Relaxed crystal structures

CaSO4 (Cmcm), no spin, relaxed in PBE:
{"group": "Cmcm", "cell": {"a": 7.118, "b": 6.294, "c": 7.106}, "sites": [["Ca", "4c", 0, 0.6522, 0.25], ["S", "4c", 0, 0.1571, 0.25], ["O", "8f", 0, 0.3004, 0.082], ["O", "8g", 0.1691, 0.0167, 0.25]]}

NaH4F5 (I41/a), relaxed in PBE:
{"group": "I4_1/a", "origin": 2, "cell": {"a": 6.141, "c": 11.92}, "sites": [["F", "4a", 0, 0.25, 0.125], ["Na", "4b", 0, 0.25, 0.625], ["F", "16f", 0.188, -0.0437, 0.226], ["H", "16f", 0.1107, 0.0734, 0.1869]]}

NaHF2 (I-42d), relaxed in PBE:
{"group": "I-42d", "cell": {"a": 10.053, "c": 5.356}, "sites": [["Na", "8d", 0.0582, 0.25, 0.125], ["H", "8d", 0.5759, 0.25, 0.125], ["F", "16e", 0.195, 0.0773, 0.1876]]}

NaHF2 (I-4m2), no spin, relaxed in PBE:
{"group": "I-4m2", "cell": {"a": 3.806, "c": 9.274}, "sites": [["Na", "2a", 0, 0, 0], ["H", "2c", 0, 0.5, 0.25], ["F", "4f", 0, 0.5, 0.1265]]}

NaH2F3 (Cmcm), relaxed in PBE:
{"group": "Cmcm", "cell": {"a": 3.648, "b": 6.21, "c": 12.868}, "sites": [["Na", "4a", 0, 0, 0], ["F", "8f", 0, 0.3317, 0.0863], ["F", "4c", 0, 0.478, 0.25], ["H", "8f", 0, 0.3888, 0.1668]]}

NaH2F3 (P21/m), relaxed in PBE:
{"group": "P2_1/m", "cell": {"a": 6.257, "b": 3.61, "c": 6.979, "beta": 106.38}, "sites": [["Na", "2e", 0.2206, 0.25, 0.1839], ["F", "2e", 0.6031, 0.25, 0.2619], ["F", "2e", 0.7865, 0.25, 0.6066], ["F", "2e", 0.8258, 0.25, 0.0483], ["H", "2e", 0.7236, 0.25, 0.149], ["H", "2e", 0.7112, 0.25, 0.456]]}

NaH2F3 (Cmcm), relaxed in PBE:
{"group": "Cmcm", "cell": {"a": 3.621, "b": 6.277, "c": 12.854}, "sites": [["Na", "4a", 0, 0, 0], ["H", "8f", 0, 0.2831, 0.1667], ["F", "4c", 0, 0.1942, 0.25], ["F", "8f", 0, 0.339, 0.0861]]}

NaHF2 (Fdd2), relaxed in PBE:
{"group": "Fdd2", "cell": {"a": 15.053, "b": 11.523, "c": 5.424}, "sites": [["Na", "16b", 0.1689, 0.1443, 0], ["F", "16b", 0.1584, -0.0499, 0.088], ["F", "16b", 0.3205, 0.154, -0.0538], ["H", "16b", 0.1674, -0.0995, 0.2562]]}

NaHF2 (I4/m), no spin, relaxed in PBE:
{"group": "I4/m", "cell": {"a": 12.985, "c": 3.447}, "sites": [["Na", "8h", 0.2279, 0.137, 0], ["F", "8h", 0.1529, 0.2335, 0.5], ["F", "8h", 0.2417, 0.0239, 0.5], ["H", "8h", 0.2395, -0.0608, 0.5]]}

NaHF2 (Pnma), no spin, relaxed in PBE:
{"group": "Pnma", "cell": {"a": 9.625, "b": 3.463, "c": 8.314}, "sites": [["Na", "4c", 0.0783, 0.25, 0.1541], ["F", "4c", -0.0806, 0.75, 0.1238], ["F", "4c", 0.2092, 0.75, 0.2447], ["H", "4c", 0.3095, 0.75, 0.3076]]}

NaHF2 (I4/m), relaxed in PBE:
{"group": "I4/m", "cell": {"a": 12.988, "c": 3.444}, "sites": [["Na", "8h", 0.228, 0.1368, 0], ["F", "8h", 0.153, 0.2335, 0.5], ["F", "8h", 0.242, 0.0238, 0.5], ["H", "8h", 0.2398, -0.0608, 0.5]]}
